Relaxed surfaces of Ti5TaN6 (C2/m)

Miller indices refer to the conventional cell with roughly a = 5.2 Å, b = 9.1 Å, c = 5.3 Å, beta = 109.6°. A slab's termination, or an adsorbate's site, needn't be the most stable one. Unless it was free, the lattice is the bulk crystal's, which may come from another functional.

A (131) slab (30 N, 5 Ta and 25 Ti atoms), relaxed in r2SCAN:
60
Lattice="6.7426 0 0 -2.6945 8.089 0 0 0 23.4627" pbc="T T F"
N 6.734 0 7.388
N 4.047 1.35 7.399
N 1.35 2.7 7.355
N -1.346 4.043 7.418
N 2.709 5.392 7.393
N 0.012 6.739 7.384
Ti 1.979 0.693 7.588
Ti -0.668 2.063 7.592
Ti 3.376 3.378 7.587
Ti 0.668 4.684 7.593
Ti -1.971 6.044 7.601
Ta 2.029 7.411 7.593
Ti 0.027 0.013 9.59
N 2.043 0.652 9.614
Ti 4.047 1.358 9.595
N 6.045 2.015 9.61
Ta 1.348 2.69 9.573
N 3.394 3.379 9.61
Ti -1.344 4.042 9.594
N 0.67 4.739 9.626
Ti 2.695 5.381 9.583
N 4.716 6.064 9.595
Ti -0.01 6.74 9.584
N 2.033 7.415 9.602
N 6.734 0.017 11.725
Ti 2.024 0.676 11.726
N 4.046 1.351 11.718
Ti -0.671 2.022 11.731
N 1.354 2.694 11.744
Ti 3.376 3.369 11.737
N -1.334 4.028 11.738
N 2.692 5.386 11.731
Ta -2.018 6.067 11.731
N 0.013 6.748 11.732
Ti 2.007 7.409 11.691
Ti 0.698 4.724 11.771
N 3.358 3.393 13.849
N 2.035 7.395 13.836
Ti 0.002 0.003 13.868
N 2.006 0.666 13.853
Ta 4.052 1.355 13.889
N -0.645 2.03 13.853
Ti 1.353 2.687 13.868
Ti 5.373 4.032 13.872
N 0.673 4.719 13.861
Ti 2.716 5.394 13.879
N -2.01 6.07 13.868
Ti 0.011 6.753 13.88
Ti 2.024 0.667 15.876
Ti 6.068 1.982 15.87
Ti 3.421 3.351 15.874
Ta 0.677 4.723 15.87
Ti 4.676 6.09 15.862
Ti 2.038 7.45 15.869
N 0.004 0.002 16.044
N 4.05 1.344 16.107
N 1.354 2.695 16.063
N -1.334 4.045 16.075
N 2.693 5.395 16.078
N -0.003 6.742 16.07

A (10-1) slab (30 N, 5 Ta and 25 Ti atoms), relaxed in r2SCAN:
60
Lattice="6.03 0 0 0 9.0484 0 0 0 23.4644" pbc="T T F"
N 0 0 7.432
N 3.015 0 7.383
N 0.001 3.015 7.388
N 3.014 3.016 7.387
N 0.001 6.034 7.388
N 3.014 6.032 7.387
Ti 1.502 1.486 7.593
Ti 4.526 1.523 7.589
Ta 1.51 4.524 7.603
Ti 4.521 4.524 7.609
Ti 4.526 7.526 7.589
Ti 1.502 7.562 7.593
Ta 3.016 0 9.586
Ti 6.029 0 9.598
N 1.495 1.519 9.609
N 4.535 1.518 9.611
Ti 3.019 3.009 9.586
Ti 6.027 2.989 9.59
N 1.502 4.524 9.624
N 4.528 4.524 9.598
Ti 3.019 6.039 9.586
Ti 6.027 6.06 9.59
N 1.495 7.53 9.609
N 4.535 7.531 9.611
N 0.004 0 11.718
N 3.012 0 11.747
Ti 1.508 1.532 11.732
Ti 4.523 1.507 11.732
N 0.007 3.005 11.734
N 3.009 3.005 11.73
Ti 1.508 4.524 11.732
Ta 4.523 4.524 11.732
N 0.007 6.043 11.734
N 3.009 6.043 11.73
Ti 1.508 7.516 11.732
Ti 4.523 7.542 11.732
N 1.513 4.524 13.841
Ta 0 0 13.878
Ti 3.017 0 13.867
N 1.521 1.519 13.856
N 4.51 1.518 13.853
Ti 3.019 2.989 13.875
Ti 6.027 3.009 13.879
N 4.518 4.524 13.867
Ti 6.027 6.039 13.879
Ti 3.019 6.06 13.875
N 1.521 7.53 13.856
N 4.51 7.531 13.853
Ti 1.514 1.486 15.871
Ti 4.52 1.523 15.876
Ta 1.506 4.524 15.861
Ti 4.525 4.524 15.856
Ti 4.52 7.526 15.876
Ti 1.514 7.562 15.871
N 3.015 0 16.032
N 0 0 16.081
N 0.001 3.016 16.078
N 3.015 3.015 16.077
N 0.001 6.032 16.078
N 3.015 6.034 16.077
